Relaxed structures from a DFT study of these cases:
- methoxo(methyl)bis(methylcyclopentadienyl)hafnium adsorbed on a full inhibitor layer of butanal (bound by butanal → C4H7O* + ½ H2; 3.8 per nm²) on bare Ru(0001)
- the reaction [C4H7O]* + Hf(MeCp)2Me(OMe) → Me* + [C4H7O]Hf(MeCp)2(OMe)* (Hf(MeCp)2Me(OMe) = methoxo(methyl)bis(methylcyclopentadienyl)hafnium) at a full inhibitor layer of butanal (bound by butanal → C4H7O* + ½ H2; 3.8 per nm²) on bare Ru(0001)
- the reaction Hf(MeCp)2Me(OMe) → Hf(MeCp)2(OMe)* + Me* (Hf(MeCp)2Me(OMe) = methoxo(methyl)bis(methylcyclopentadienyl)hafnium) at a full inhibitor layer of butanal (bound by butanal → C4H7O* + ½ H2; 3.8 per nm²) on bare Ru(0001)
- the reaction Hf(MeCp)2Me(OMe) → C14H19HfO* + H* (by C-H scission; Hf(MeCp)2Me(OMe) = methoxo(methyl)bis(methylcyclopentadienyl)hafnium) at a full inhibitor layer of butanal (bound by butanal → C4H7O* + ½ H2; 3.8 per nm²) on bare Ru(0001)
- methoxo(methyl)bis(methylcyclopentadienyl)hafnium adsorbed on a full inhibitor layer of butanal (bound by butanal → C4H7O* + ½ H2; 3.8 per nm²), less one molecule per cell, on bare Ru(0001)
- the reaction [C4H7O]* + Hf(MeCp)2Me(OMe) → Me* + [C4H7O]Hf(MeCp)2(OMe)* (Hf(MeCp)2Me(OMe) = methoxo(methyl)bis(methylcyclopentadienyl)hafnium) at a full inhibitor layer of butanal (bound by butanal → C4H7O* + ½ H2; 3.8 per nm²), less one molecule per cell, on bare Ru(0001)
- the reaction Hf(MeCp)2Me(OMe) → C14H19HfO* + H* (by C-H scission; Hf(MeCp)2Me(OMe) = methoxo(methyl)bis(methylcyclopentadienyl)hafnium) at a full inhibitor layer of butanal (bound by butanal → C4H7O* + ½ H2; 3.8 per nm²), less one molecule per cell, on bare Ru(0001)

They can include metastable forms and reference structures, such as a clean host or a free molecule. Learned potentials proposed many of the starting structures, and made any amorphous part.

A slab (C38H62HfO7Ru100), relaxed in r2SCAN+rVV10 with the first 50 atoms held:
208
Lattice="13.485 0 0 -6.7425 11.6784 0 0 0 30" pbc="T T F"
Ru 0 1.557 6
Ru 2.697 1.557 6
Ru 5.394 1.557 6
Ru 8.091 1.557 6
Ru 10.788 1.557 6
Ru -1.349 3.893 6
Ru 1.348 3.893 6
Ru 4.045 3.893 6
Ru 6.742 3.893 6
Ru 9.439 3.893 6
Ru -2.697 6.229 6
Ru 0 6.229 6
Ru 2.697 6.229 6
Ru 5.394 6.229 6
Ru 8.091 6.229 6
Ru -4.046 8.564 6
Ru -1.349 8.564 6
Ru 1.348 8.564 6
Ru 4.045 8.564 6
Ru 6.742 8.564 6
Ru -5.394 10.9 6
Ru -2.697 10.9 6
Ru 0 10.9 6
Ru 2.697 10.9 6
Ru 5.394 10.9 6
Ru 1.348 0.779 8.126
Ru 4.045 0.779 8.126
Ru 6.742 0.779 8.126
Ru 9.439 0.779 8.126
Ru 12.136 0.779 8.126
Ru 0 3.114 8.126
Ru 2.697 3.114 8.126
Ru 5.394 3.114 8.126
Ru 8.091 3.114 8.126
Ru 10.788 3.114 8.126
Ru -1.349 5.45 8.126
Ru 1.348 5.45 8.126
Ru 4.045 5.45 8.126
Ru 6.742 5.45 8.126
Ru 9.439 5.45 8.126
Ru -2.697 7.786 8.126
Ru 0 7.786 8.126
Ru 2.697 7.786 8.126
Ru 5.394 7.786 8.126
Ru 8.091 7.786 8.126
Ru -4.046 10.121 8.126
Ru -1.349 10.121 8.126
Ru 1.348 10.121 8.126
Ru 4.045 10.121 8.126
Ru 6.742 10.121 8.126
Ru 2.685 1.558 10.232
Ru 5.397 1.55 10.249
Ru 8.083 1.56 10.242
Ru 10.8 1.554 10.222
Ru 9.438 3.879 10.246
Ru 5.395 6.214 10.245
Ru 8.07 6.235 10.237
Ru -1.349 8.557 10.236
Ru 4.041 8.563 10.245
Ru 6.745 8.551 10.249
Ru -2.69 10.881 10.232
Ru -0.014 10.907 10.247
Ru 2.691 10.89 10.229
Ru 5.388 10.899 10.242
Ru -0.004 1.563 10.267
Ru -1.347 3.882 10.273
Ru 1.348 3.889 10.263
Ru 4.043 3.884 10.255
Ru 6.73 3.891 10.3
Ru -2.701 6.237 10.261
Ru 0.004 6.216 10.258
Ru 2.683 6.231 10.265
Ru -4.054 8.556 10.274
Ru 1.344 8.553 10.257
Ru -5.409 10.896 10.262
Ru 4.002 0.728 12.32
Ru 9.397 0.736 12.333
Ru 1.35 0.771 12.297
Ru 6.769 0.785 12.298
Ru 12.148 0.787 12.273
Ru 2.761 3.112 12.302
Ru 5.329 3.097 12.332
Ru 8.144 3.107 12.295
Ru 10.725 3.113 12.318
Ru -1.376 5.439 12.274
Ru 1.321 5.432 12.339
Ru 4.039 5.446 12.278
Ru 9.432 5.453 12.278
Ru 0.016 7.766 12.307
Ru 2.707 7.799 12.312
Ru 8.099 7.77 12.338
Ru -4.071 10.111 12.281
Ru -1.317 10.116 12.302
Ru 1.355 10.119 12.263
Ru 6.668 10.138 12.322
Ru 4.097 10.16 12.273
Ru -0.031 3.093 12.396
Ru 6.715 5.415 12.394
Ru -2.667 7.76 12.369
Ru 5.312 7.76 12.374
O 9.431 2.857 14.126
H 3.171 8.523 14.12
O 5.251 9.996 14.087
C 2.829 0.561 14.207
H 1.855 1.128 14.234
O 3.916 2.762 14.151
H 8.967 5.521 14.246
C 7.993 6.115 14.203
H -0.251 7.989 14.201
C -1.289 8.525 14.176
H -4.171 10.015 14.243
C 8.382 0.63 14.277
H 7.381 1.132 14.325
O 8.093 7.424 14.349
C 4.081 7.859 14.279
O -1.247 9.824 14.335
C 3.976 1.42 14.361
C 9.502 1.523 14.354
O 1.033 5.188 14.36
C 5.256 8.67 14.381
C 0.83 3.89 14.481
H 1.273 10.163 14.48
C -0.437 3.265 14.587
C 6.809 5.404 14.578
H -1.156 5.926 14.576
C -2.369 7.677 14.567
H -1.291 3.929 14.683
H 12.433 1.183 14.765
H 1.708 3.299 14.768
H 3.512 5.818 14.844
H 10.359 1.191 14.938
H 7.336 3.325 14.881
H 6.059 6.1 14.931
C -3.985 10.906 14.917
H 4.804 1.077 14.987
H -3.213 8.175 15.038
H 6.081 8.346 15.016
H -2.805 5.642 15.145
C 1.709 11.012 15.054
C -1.978 6.355 15.174
H 2.761 10.754 15.214
C 3.769 6.782 15.307
H -3.008 10.668 15.341
C -0.593 1.982 15.374
C 6.846 4.143 15.41
H -6.084 10.925 15.452
H 0.391 1.593 15.65
H 5.81 3.831 15.576
H 1.708 7.384 15.551
C -5.11 10.825 15.941
H 4.634 6.609 15.952
C 2.596 7.241 16.171
H -0.111 11.289 16.192
H 3.605 3.569 16.254
H 11.098 2.671 16.39
C 0.947 11.092 16.372
H -5.089 9.859 16.451
C 12.051 2.193 16.634
H 8.631 4.582 16.554
C -1.464 6.486 16.609
C 7.573 4.377 16.736
H -0.595 7.147 16.652
H 2.836 8.189 16.663
H -5.012 11.618 16.689
H 2.36 6.498 16.933
H 1.019 10.154 16.926
H 8.086 0.218 16.998
H -1.164 5.51 16.999
H 11.843 1.242 17.129
H 5.604 2.169 17.076
H 1.07 3.535 17.11
H 3.988 0.03 17.162
C 3.254 3.935 17.21
H 7.159 5.235 17.273
H -2.239 6.896 17.263
H -0.919 2.836 17.351
H 7.513 3.5 17.386
C 1.908 3.948 17.648
C 4.46 0.503 18.01
C 5.316 1.628 17.965
C 4.034 4.558 18.218
H 5.104 4.701 18.192
H -6.405 11.45 18.552
C 1.846 4.538 18.927
O 1.577 1.332 19.062
Hf 3.204 2.36 19.131
H -4.001 10.344 19.14
C 0.472 0.535 19.328
C 5.697 1.934 19.288
C 3.173 4.909 19.278
H 0.043 5.615 19.344
C 4.326 0.088 19.359
H -0.444 1.137 19.369
H 6.327 2.753 19.6
H -0.048 3.892 19.708
C 0.61 4.764 19.733
C -3.208 10.598 19.845
H -2.571 9.716 19.961
C 5.084 0.984 20.144
H 3.462 5.376 20.208
H 0.585 0.022 20.291
H 0.848 4.976 20.775
H -3.668 10.801 20.813
H 5.175 0.954 21.219
C 3.047 2.715 21.352
H 2.161 3.311 21.589
H 3.908 3.216 21.807
H 2.932 1.752 21.862

A slab (C38H62HfO7Ru100), relaxed in r2SCAN+rVV10 with the first 50 atoms held:
208
Lattice="13.485 0 0 -6.7425 11.6784 0 0 0 30" pbc="T T F"
Ru 0 1.557 6
Ru 2.697 1.557 6
Ru 5.394 1.557 6
Ru 8.091 1.557 6
Ru 10.788 1.557 6
Ru -1.349 3.893 6
Ru 1.348 3.893 6
Ru 4.045 3.893 6
Ru 6.742 3.893 6
Ru 9.439 3.893 6
Ru -2.697 6.229 6
Ru 0 6.229 6
Ru 2.697 6.229 6
Ru 5.394 6.229 6
Ru 8.091 6.229 6
Ru -4.046 8.564 6
Ru -1.349 8.564 6
Ru 1.348 8.564 6
Ru 4.045 8.564 6
Ru 6.742 8.564 6
Ru -5.394 10.9 6
Ru -2.697 10.9 6
Ru 0 10.9 6
Ru 2.697 10.9 6
Ru 5.394 10.9 6
Ru 1.348 0.779 8.126
Ru 4.045 0.779 8.126
Ru 6.742 0.779 8.126
Ru 9.439 0.779 8.126
Ru 12.136 0.779 8.126
Ru 0 3.114 8.126
Ru 2.697 3.114 8.126
Ru 5.394 3.114 8.126
Ru 8.091 3.114 8.126
Ru 10.788 3.114 8.126
Ru -1.349 5.45 8.126
Ru 1.348 5.45 8.126
Ru 4.045 5.45 8.126
Ru 6.742 5.45 8.126
Ru 9.439 5.45 8.126
Ru -2.697 7.786 8.126
Ru 0 7.786 8.126
Ru 2.697 7.786 8.126
Ru 5.394 7.786 8.126
Ru 8.091 7.786 8.126
Ru -4.046 10.121 8.126
Ru -1.349 10.121 8.126
Ru 1.348 10.121 8.126
Ru 4.045 10.121 8.126
Ru 6.742 10.121 8.126
Ru 2.686 1.558 10.233
Ru 5.397 1.551 10.249
Ru 8.083 1.56 10.241
Ru 10.8 1.554 10.22
Ru 9.438 3.879 10.247
Ru 5.396 6.214 10.245
Ru 8.071 6.235 10.236
Ru -1.349 8.557 10.237
Ru 4.042 8.564 10.244
Ru 6.745 8.551 10.25
Ru -2.691 10.883 10.232
Ru -0.014 10.906 10.246
Ru 2.692 10.89 10.228
Ru 5.387 10.899 10.244
Ru -0.004 1.562 10.266
Ru -1.347 3.882 10.271
Ru 1.349 3.889 10.261
Ru 4.044 3.883 10.254
Ru 6.731 3.892 10.3
Ru -2.698 6.237 10.263
Ru 0.004 6.217 10.256
Ru 2.684 6.231 10.263
Ru -4.053 8.556 10.275
Ru 1.343 8.553 10.257
Ru -5.409 10.896 10.264
Ru 3.999 0.732 12.323
Ru 9.397 0.736 12.326
Ru 1.347 0.774 12.299
Ru 6.769 0.786 12.296
Ru 12.148 0.788 12.273
Ru 2.761 3.114 12.301
Ru 5.33 3.1 12.332
Ru 8.143 3.107 12.296
Ru 10.726 3.113 12.317
Ru -1.373 5.439 12.272
Ru 1.321 5.435 12.332
Ru 4.039 5.447 12.277
Ru 9.438 5.454 12.281
Ru 0.014 7.767 12.308
Ru 2.706 7.799 12.31
Ru 8.101 7.773 12.336
Ru -4.071 10.112 12.283
Ru -1.317 10.119 12.299
Ru 1.355 10.119 12.263
Ru 6.667 10.138 12.323
Ru 4.098 10.159 12.275
Ru -0.029 3.095 12.393
Ru 6.72 5.416 12.391
Ru -2.662 7.76 12.374
Ru 5.312 7.759 12.373
O 3.918 2.778 14.149
O 9.428 2.841 14.129
H 3.16 8.488 14.131
O 5.236 9.981 14.094
C 2.828 0.582 14.213
H 1.854 1.149 14.238
H 8.988 5.544 14.244
C 8.009 6.134 14.197
H -0.259 8.011 14.219
C -1.29 8.552 14.187
C 8.386 0.61 14.272
H 7.38 1.101 14.329
O 8.103 7.441 14.348
C 4.079 7.835 14.282
O -1.242 9.853 14.33
H -4.228 10.052 14.257
C 3.977 1.437 14.361
C 9.501 1.507 14.352
O 1.03 5.213 14.352
C 5.246 8.656 14.387
H 1.297 10.134 14.448
C 0.818 3.919 14.49
C -0.46 3.316 14.571
H -1.298 4.007 14.636
C 6.827 5.417 14.569
C -2.381 7.716 14.578
H 12.369 1.251 14.797
H 1.685 3.326 14.801
H 3.539 5.775 14.813
H -1.126 6.006 14.763
H 10.359 1.172 14.932
H 7.399 3.358 14.919
H 6.077 6.114 14.918
C -3.986 10.93 14.928
H 4.808 1.093 14.983
H -3.232 8.236 15.011
H 6.076 8.335 15.019
C 1.736 10.981 15.028
H -2.805 5.69 15.203
H 2.793 10.729 15.164
C -2.005 6.43 15.268
C 3.783 6.736 15.293
H -3 10.672 15.315
C -0.671 2.064 15.394
C 6.874 4.171 15.42
H -6.06 11.012 15.548
H 5.842 3.837 15.57
H 1.716 7.315 15.567
H 0.294 1.667 15.726
H 4.653 6.561 15.931
C -5.071 10.882 15.996
C 2.609 7.155 16.176
H -0.066 11.208 16.2
H 10.976 2.809 16.271
H 3.589 3.402 16.311
C 0.997 11.026 16.359
H -5.059 9.917 16.508
C 11.918 2.361 16.597
H 8.617 4.707 16.59
C -1.638 6.66 16.736
H 2.846 8.081 16.707
H -4.914 11.669 16.74
C 7.566 4.454 16.756
H -0.803 7.361 16.823
H 2.381 6.379 16.909
H 1.096 10.08 16.896
H 8.132 0.149 16.992
H 5.732 2.207 17.029
H -2.526 11.673 17.119
H 11.69 1.453 17.161
H -1.341 5.721 17.211
H -1.09 3.074 17.276
H 1.115 3.122 17.298
C 3.251 3.741 17.281
H 7.105 5.3 17.274
H -2.486 7.072 17.29
H 7.536 3.585 17.417
C 1.937 3.621 17.792
C 5.524 1.619 17.909
C 4.721 0.454 17.956
C 4.021 4.438 18.246
H 5.068 4.689 18.16
H 0.016 1.427 18.652
H -6.306 11.387 18.768
C 1.884 4.222 19.07
C 0.589 0.692 19.23
C 5.974 1.885 19.218
Hf 3.461 2.207 19.228
H -3.69 10.288 19.236
O 1.939 1.015 19.27
C 3.182 4.724 19.346
C -2.042 11.649 19.288
H 6.582 2.723 19.53
H -0.031 5.057 19.533
H -2.13 9.532 19.585
C -2.743 10.42 19.762
C 0.683 4.342 19.95
C 5.461 0.87 20.066
H 0.162 3.389 20.066
H 0.174 0.657 20.244
H 3.472 5.228 20.255
H -2.956 10.472 20.83
H 0.959 4.694 20.944
H 5.619 0.8 21.131
C 3.478 2.605 21.447
H 2.585 3.154 21.762
H 4.346 3.173 21.8
H 3.477 1.653 21.989

A slab (C38H62HfO7Ru100), relaxed in r2SCAN+rVV10 with the first 50 atoms held:
208
Lattice="13.485 0 0 -6.7425 11.6784 0 0 0 30" pbc="T T F"
Ru 0 1.557 6
Ru 2.697 1.557 6
Ru 5.394 1.557 6
Ru 8.091 1.557 6
Ru 10.788 1.557 6
Ru -1.349 3.893 6
Ru 1.348 3.893 6
Ru 4.045 3.893 6
Ru 6.742 3.893 6
Ru 9.439 3.893 6
Ru -2.697 6.229 6
Ru 0 6.229 6
Ru 2.697 6.229 6
Ru 5.394 6.229 6
Ru 8.091 6.229 6
Ru -4.046 8.564 6
Ru -1.349 8.564 6
Ru 1.348 8.564 6
Ru 4.045 8.564 6
Ru 6.742 8.564 6
Ru -5.394 10.9 6
Ru -2.697 10.9 6
Ru 0 10.9 6
Ru 2.697 10.9 6
Ru 5.394 10.9 6
Ru 1.348 0.779 8.126
Ru 4.045 0.779 8.126
Ru 6.742 0.779 8.126
Ru 9.439 0.779 8.126
Ru 12.136 0.779 8.126
Ru 0 3.114 8.126
Ru 2.697 3.114 8.126
Ru 5.394 3.114 8.126
Ru 8.091 3.114 8.126
Ru 10.788 3.114 8.126
Ru -1.349 5.45 8.126
Ru 1.348 5.45 8.126
Ru 4.045 5.45 8.126
Ru 6.742 5.45 8.126
Ru 9.439 5.45 8.126
Ru -2.697 7.786 8.126
Ru 0 7.786 8.126
Ru 2.697 7.786 8.126
Ru 5.394 7.786 8.126
Ru 8.091 7.786 8.126
Ru -4.046 10.121 8.126
Ru -1.349 10.121 8.126
Ru 1.348 10.121 8.126
Ru 4.045 10.121 8.126
Ru 6.742 10.121 8.126
Ru 10.796 1.541 10.239
Ru 2.687 1.559 10.237
Ru 5.392 1.557 10.24
Ru 8.087 1.558 10.247
Ru 4.043 3.886 10.228
Ru 9.438 3.886 10.238
Ru 8.081 6.23 10.229
Ru -1.346 8.563 10.233
Ru 1.351 8.559 10.241
Ru 6.743 8.56 10.235
Ru -5.397 10.903 10.244
Ru -2.683 10.888 10.237
Ru 2.709 10.882 10.243
Ru -0.008 1.56 10.264
Ru -1.347 3.881 10.261
Ru 1.341 3.892 10.258
Ru 6.722 3.898 10.29
Ru -2.697 6.238 10.262
Ru 0.004 6.217 10.259
Ru 2.683 6.228 10.266
Ru 5.39 6.222 10.264
Ru -4.045 8.56 10.262
Ru 4.043 8.564 10.269
Ru -0.014 10.908 10.252
Ru 5.371 10.902 10.258
Ru 3.992 0.747 12.339
Ru 1.361 0.784 12.279
Ru 6.758 0.792 12.299
Ru 12.128 0.779 12.294
Ru 2.76 3.134 12.288
Ru 5.321 3.122 12.321
Ru 8.144 3.136 12.267
Ru 10.723 3.122 12.304
Ru -1.374 5.436 12.268
Ru 4.033 5.469 12.294
Ru 9.433 5.464 12.271
Ru 0.026 7.771 12.312
Ru 2.663 7.772 12.309
Ru 5.383 7.774 12.299
Ru 8.095 7.775 12.302
Ru -4.047 10.115 12.274
Ru -1.311 10.113 12.309
Ru 1.367 10.102 12.267
Ru 6.746 10.158 12.288
Ru 9.367 0.738 12.375
Ru -0.05 3.084 12.389
Ru 1.307 5.432 12.355
Ru 6.719 5.429 12.391
Ru -2.663 7.756 12.369
Ru 4.027 10.082 12.405
H 3.996 6.953 13.372
O 3.871 2.866 14.143
O 9.412 2.962 14.08
C 2.851 0.633 14.245
H 1.85 1.145 14.236
H 7.229 1.477 14.17
C 7.903 6.207 14.249
H -0.288 7.927 14.233
C -1.306 8.486 14.178
C 8.164 0.844 14.258
C 9.361 1.631 14.342
H 8.875 5.638 14.322
O 7.98 7.52 14.323
C 5.578 9.491 14.305
O -1.232 9.788 14.329
O 6.648 10.233 14.327
C 3.957 1.536 14.377
O 0.906 5.123 14.368
H 5.755 8.391 14.398
H -4.381 10.188 14.384
H 12.178 1.168 14.527
C 0.702 3.809 14.461
C -0.58 3.211 14.551
C 6.727 5.474 14.591
C -2.428 7.682 14.559
C 4.255 9.949 14.596
H -1.419 3.894 14.664
H 1.571 3.223 14.782
H 0.861 10.491 14.778
H -1.178 5.979 14.861
H 5.916 6.126 14.918
H 4.247 10.991 14.919
H 4.804 1.226 14.991
H 10.132 1.267 15.014
H 7.588 3.548 14.952
H -3.271 8.234 14.969
C -3.887 10.995 14.985
H -2.884 5.634 15.11
H -2.858 10.674 15.129
C -0.794 1.872 15.218
C 1.282 11.389 15.245
C -2.111 6.389 15.269
H 3.768 7.99 15.321
H 2.394 9.058 15.311
H 0.166 1.392 15.423
H 5.897 3.676 15.392
C 6.853 4.209 15.404
C 3.468 9.026 15.506
H 2.75 5.413 15.631
H 2.276 11.136 15.602
H 6.11 0.231 16.13
H 4.493 5.046 16.158
H -5.665 11.331 16.206
H 10.967 2.565 16.349
C -4.626 11.022 16.32
C 7.149 0.092 16.435
C 3.534 5.491 16.377
C 11.864 1.959 16.501
H 11.558 0.962 16.832
C 7.303 4.517 16.833
H 8.3 4.967 16.825
C -1.933 6.609 16.773
H -4.627 10.025 16.766
H 7.501 1.019 16.896
H 0.61 4.495 16.892
H 2.621 0.024 17.01
H -1.131 7.327 16.968
C 3.772 9.395 16.96
H 1.963 2.211 17.138
H 5.073 2.682 17.114
H -2.849 7.007 17.217
H 4.837 9.266 17.169
H 3.526 10.443 17.16
H 0.422 10.982 17.191
H -1.049 2.415 17.306
H 6.629 5.224 17.321
H -1.691 5.669 17.275
H 7.344 3.613 17.444
H 1.137 6.656 17.475
C 3.312 6.138 17.588
H 3.209 8.782 17.661
C 0.712 3.923 17.801
H 4.109 1.449 17.941
C 1.415 2.701 17.93
C 4.778 2.306 18.1
C 2.036 6.616 18.071
H 5.676 1.942 18.612
H 5.269 5.986 18.689
C 4.232 6.28 18.701
O 4.169 3.307 18.85
C 0.157 4.24 19.063
Hf 2.639 4.421 19.235
H 1.555 0.126 19.326
C 1.301 2.254 19.271
H -0.428 5.115 19.3
C 2.174 7.001 19.406
C 3.534 6.799 19.791
C 1.886 1.015 19.868
H 2.978 1.025 19.85
C 0.527 3.217 19.964
H 1.393 7.385 20.046
H 3.94 7 20.769
H 1.575 0.91 20.908
H 0.28 3.174 21.014
C 2.847 4.347 21.474
H 2.745 3.319 21.84
H 3.849 4.687 21.757
H 2.127 4.958 22.027

A slab (C38H62HfO7Ru100, net moment 1 μB), relaxed in r2SCAN+rVV10 with the first 50 atoms held:
208
Lattice="13.485 0 0 -6.7425 11.6784 0 0 0 30" pbc="T T F"
Ru 0 1.557 6
Ru 2.697 1.557 6
Ru 5.394 1.557 6
Ru 8.091 1.557 6
Ru 10.788 1.557 6
Ru -1.349 3.893 6
Ru 1.348 3.893 6
Ru 4.045 3.893 6
Ru 6.742 3.893 6
Ru 9.439 3.893 6
Ru -2.697 6.229 6
Ru 0 6.229 6
Ru 2.697 6.229 6
Ru 5.394 6.229 6
Ru 8.091 6.229 6
Ru -4.046 8.564 6
Ru -1.349 8.564 6
Ru 1.348 8.564 6
Ru 4.045 8.564 6
Ru 6.742 8.564 6
Ru -5.394 10.9 6
Ru -2.697 10.9 6
Ru 0 10.9 6
Ru 2.697 10.9 6
Ru 5.394 10.9 6
Ru 1.348 0.779 8.126
Ru 4.045 0.779 8.126
Ru 6.742 0.779 8.126
Ru 9.439 0.779 8.126
Ru 12.136 0.779 8.126
Ru 0 3.114 8.126
Ru 2.697 3.114 8.126
Ru 5.394 3.114 8.126
Ru 8.091 3.114 8.126
Ru 10.788 3.114 8.126
Ru -1.349 5.45 8.126
Ru 1.348 5.45 8.126
Ru 4.045 5.45 8.126
Ru 6.742 5.45 8.126
Ru 9.439 5.45 8.126
Ru -2.697 7.786 8.126
Ru 0 7.786 8.126
Ru 2.697 7.786 8.126
Ru 5.394 7.786 8.126
Ru 8.091 7.786 8.126
Ru -4.046 10.121 8.126
Ru -1.349 10.121 8.126
Ru 1.348 10.121 8.126
Ru 4.045 10.121 8.126
Ru 6.742 10.121 8.126
Ru 10.797 1.541 10.239
Ru 2.686 1.558 10.237
Ru 5.393 1.557 10.24
Ru 8.087 1.558 10.248
Ru 4.044 3.886 10.228
Ru 9.439 3.885 10.238
Ru 8.081 6.23 10.229
Ru -1.346 8.563 10.233
Ru 1.351 8.56 10.242
Ru 6.744 8.56 10.234
Ru -5.397 10.903 10.245
Ru -2.683 10.887 10.237
Ru 2.709 10.882 10.244
Ru -0.009 1.56 10.265
Ru -1.347 3.881 10.262
Ru 1.341 3.892 10.257
Ru 6.722 3.899 10.29
Ru -2.697 6.238 10.263
Ru 0.004 6.217 10.259
Ru 2.683 6.229 10.265
Ru 5.39 6.221 10.263
Ru -4.045 8.559 10.263
Ru 4.042 8.566 10.269
Ru -0.014 10.908 10.252
Ru 5.371 10.902 10.259
Ru 3.994 0.746 12.336
Ru 1.363 0.785 12.282
Ru 6.759 0.793 12.3
Ru 12.128 0.778 12.295
Ru 2.76 3.133 12.287
Ru 5.321 3.122 12.321
Ru 8.144 3.137 12.268
Ru 10.723 3.122 12.306
Ru -1.373 5.437 12.27
Ru 4.032 5.468 12.292
Ru 9.434 5.464 12.27
Ru 0.025 7.77 12.312
Ru 2.663 7.772 12.309
Ru 5.383 7.773 12.298
Ru 8.095 7.773 12.304
Ru -4.047 10.115 12.275
Ru -1.311 10.113 12.309
Ru 1.366 10.102 12.269
Ru 6.746 10.157 12.288
Ru 9.369 0.739 12.375
Ru -0.049 3.083 12.387
Ru 1.307 5.431 12.352
Ru 6.718 5.43 12.389
Ru -2.664 7.757 12.368
Ru 4.027 10.082 12.407
H 3.996 6.955 13.369
O 3.866 2.866 14.139
O 9.405 2.963 14.08
C 2.848 0.633 14.241
H 1.846 1.147 14.234
H 7.228 1.474 14.169
H -0.292 7.92 14.236
C -1.308 8.48 14.182
C 8.165 0.842 14.258
C 9.358 1.633 14.345
H 8.86 5.635 14.328
C 7.89 6.208 14.26
O 7.972 7.521 14.324
C 5.575 9.49 14.311
O -1.234 9.783 14.326
O 6.642 10.234 14.324
C 3.952 1.537 14.377
O 0.897 5.131 14.359
H 5.754 8.389 14.398
H -4.388 10.189 14.384
H 12.19 1.167 14.532
C 0.702 3.819 14.469
C -0.575 3.212 14.553
C 6.713 5.477 14.595
C -2.431 7.68 14.562
C 4.252 9.943 14.603
H -1.419 3.891 14.659
H 1.575 3.241 14.792
H 0.867 10.486 14.771
H -1.188 5.971 14.858
H 5.899 6.128 14.914
H 4.239 10.986 14.923
H 4.795 1.231 14.997
H 10.13 1.273 15.018
H 7.57 3.549 14.961
H -3.275 8.232 14.97
C -3.89 10.996 14.981
H -2.897 5.631 15.103
H -2.86 10.674 15.123
C -0.783 1.875 15.222
C 1.282 11.385 15.241
C -2.121 6.383 15.267
H 3.768 7.981 15.324
H 2.389 9.044 15.303
H 0.178 1.399 15.426
H 5.875 3.682 15.393
C 6.833 4.211 15.408
C 3.462 9.016 15.506
H 2.275 11.134 15.604
H 2.758 5.51 15.678
H 6.103 0.215 16.118
H 4.489 5.089 16.207
H -5.662 11.333 16.211
C -4.622 11.027 16.321
C 7.141 0.081 16.428
H 10.978 2.565 16.357
C 3.537 5.546 16.431
C 11.877 1.961 16.507
H 11.575 0.964 16.84
C 7.273 4.525 16.84
H 8.268 4.977 16.838
C -1.944 6.595 16.771
H -4.617 10.032 16.772
H 7.486 1.009 16.893
H 0.642 4.522 16.934
H 2.627 0.035 17.003
H -1.139 7.307 16.972
C 3.753 9.383 16.964
H 1.975 2.228 17.187
H 5.021 2.691 17.174
H -2.859 6.994 17.217
H 4.817 9.257 17.182
H 3.5 10.429 17.165
H 0.415 10.969 17.182
H -1.033 2.42 17.308
H 6.592 5.229 17.32
H -1.707 5.651 17.269
H 7.311 3.621 17.452
H 1.14 6.672 17.596
C 3.305 6.133 17.693
H 3.189 8.762 17.658
C 0.717 3.938 17.838
H 4.095 1.439 18.019
C 1.406 2.71 17.97
C 4.749 2.311 18.167
C 2.042 6.612 18.185
H 5.663 1.963 18.662
H 5.258 5.933 18.778
C 4.226 6.244 18.796
O 4.133 3.297 18.926
C 0.131 4.243 19.091
H 1.536 0.12 19.329
C 1.256 2.246 19.301
Hf 2.609 4.419 19.333
H -0.455 5.119 19.325
C 2.186 6.974 19.533
C 1.832 1.003 19.899
H 2.924 1.031 19.925
C 3.538 6.749 19.907
C 0.469 3.204 19.986
H 1.408 7.347 20.182
H 1.482 0.875 20.923
H 3.954 6.921 20.887
H 0.196 3.15 21.029
C 2.771 4.289 21.571
H 2.649 3.259 21.92
H 3.771 4.615 21.88
H 2.05 4.904 22.12
